Relaxed structures from a DFT study of AlCl3 adsorbed on Mo(321)

They can include metastable forms and reference structures, such as a clean host or a free molecule. Learned potentials proposed many of the starting structures, and made any amorphous part.

A slab (AlCl3Mo66), relaxed in rev-vdW-DF2 with the first 30 atoms held:
70
Lattice="9.9571 0 0 -1.9914 11.1768 0 0 0 22.5" pbc="T T F"
Mo 0 0 6
Mo 7.966 1.863 6
Mo 5.974 3.726 6
Mo 3.983 5.588 6
Mo 1.991 7.451 6
Mo 0 9.314 6
Mo 2.987 0.532 6.841
Mo 0.996 2.395 6.841
Mo 8.961 4.258 6.841
Mo 6.97 6.121 6.841
Mo 4.978 7.983 6.841
Mo 2.987 9.846 6.841
Mo 5.974 1.065 7.683
Mo 3.983 2.927 7.683
Mo 1.991 4.79 7.683
Mo 0 6.653 7.683
Mo 7.966 8.516 7.683
Mo 5.974 10.379 7.683
Mo 8.961 1.597 8.525
Mo 6.97 3.46 8.525
Mo 4.978 5.322 8.525
Mo 2.987 7.185 8.525
Mo 0.996 9.048 8.525
Mo -0.996 10.911 8.525
Mo 3.983 0.266 9.366
Mo 1.991 2.129 9.366
Mo 0 3.992 9.366
Mo 7.966 5.854 9.366
Mo 5.974 7.717 9.366
Mo 3.983 9.58 9.366
Mo 6.99 0.787 10.196
Mo 5.002 2.661 10.216
Mo 3.008 4.518 10.214
Mo 1.016 6.379 10.216
Mo -0.973 8.246 10.219
Mo 6.992 10.106 10.22
Mo 0.045 1.314 11.073
Mo 8.014 3.164 11.062
Mo 6.02 5.034 11.07
Mo 4.026 6.897 11.069
Mo 2.032 8.76 11.065
Mo 0.036 10.625 11.07
Mo 3.029 1.842 11.907
Mo 1.033 3.694 11.922
Mo -0.957 5.562 11.909
Mo 7.011 7.432 11.905
Mo 5.012 9.295 11.915
Mo 3.005 11.168 11.864
Mo 7.96 0.515 12.742
Mo 5.983 2.37 12.74
Mo 3.994 4.245 12.772
Mo 2.014 6.11 12.769
Mo 0.027 7.967 12.774
Mo 7.989 9.819 12.777
Mo 1.04 1.068 13.546
Mo 8.929 2.958 13.544
Mo 6.924 4.831 13.467
Mo 4.948 6.685 13.49
Mo 2.971 8.548 13.474
Mo 1.025 10.37 13.467
Mo 4.037 1.566 14.217
Mo 2.014 3.479 14.23
Mo -0.011 5.331 14.226
Mo 7.939 7.174 14.241
Mo 6 8.981 14.273
Mo 3.991 10.921 14.293
Al 8.756 0.644 15.206
Cl 0.836 0.401 16.119
Cl 8.282 2.689 16.107
Cl 5.392 10.293 16.434

A slab (AlCl3Mo66), relaxed in rev-vdW-DF2 with the first 30 atoms held:
70
Lattice="9.9571 0 0 -1.9914 11.1768 0 0 0 22.5" pbc="T T F"
Mo 0 0 6
Mo 7.966 1.863 6
Mo 5.974 3.726 6
Mo 3.983 5.588 6
Mo 1.991 7.451 6
Mo 0 9.314 6
Mo 2.987 0.532 6.841
Mo 0.996 2.395 6.841
Mo 8.961 4.258 6.841
Mo 6.97 6.121 6.841
Mo 4.978 7.983 6.841
Mo 2.987 9.846 6.841
Mo 5.974 1.065 7.683
Mo 3.983 2.927 7.683
Mo 1.991 4.79 7.683
Mo 0 6.653 7.683
Mo 7.966 8.516 7.683
Mo 5.974 10.379 7.683
Mo 8.961 1.597 8.525
Mo 6.97 3.46 8.525
Mo 4.978 5.322 8.525
Mo 2.987 7.185 8.525
Mo 0.996 9.048 8.525
Mo -0.996 10.911 8.525
Mo 3.983 0.266 9.366
Mo 1.991 2.129 9.366
Mo 0 3.992 9.366
Mo 7.966 5.854 9.366
Mo 5.974 7.717 9.366
Mo 3.983 9.58 9.366
Mo 6.991 0.796 10.221
Mo 4.992 2.658 10.227
Mo 3.01 4.511 10.21
Mo 1.014 6.388 10.195
Mo -0.974 8.242 10.221
Mo 6.991 10.106 10.217
Mo 0.037 1.315 11.069
Mo 8.002 3.17 11.068
Mo 6.011 5.034 11.08
Mo 4.036 6.885 11.058
Mo 2.036 8.762 11.063
Mo 0.048 10.623 11.063
Mo 3.014 1.849 11.921
Mo 0.997 3.731 11.865
Mo -0.967 5.569 11.887
Mo 6.992 7.43 11.909
Mo 5.021 9.282 11.916
Mo 3.02 11.165 11.901
Mo 1.985 6.096 12.712
Mo -0.012 7.956 12.746
Mo 7.973 0.515 12.77
Mo 5.994 2.372 12.789
Mo 3.989 4.232 12.79
Mo 7.981 9.85 12.768
Mo 0.968 1.079 13.448
Mo 8.97 2.985 13.485
Mo 6.993 4.802 13.481
Mo 2.957 8.537 13.462
Mo 0.967 10.4 13.478
Mo 4.993 6.632 13.565
Mo 7.96 7.18 14.209
Mo 5.975 9.046 14.23
Mo 3.953 10.883 14.23
Mo 3.983 1.52 14.3
Mo 2.001 3.462 14.309
Mo 0.099 5.277 14.352
Al 2.663 6.087 15.185
Cl 3.132 2.594 16.327
Cl 4.581 6.332 16.268
Cl 0.796 6.323 16.575
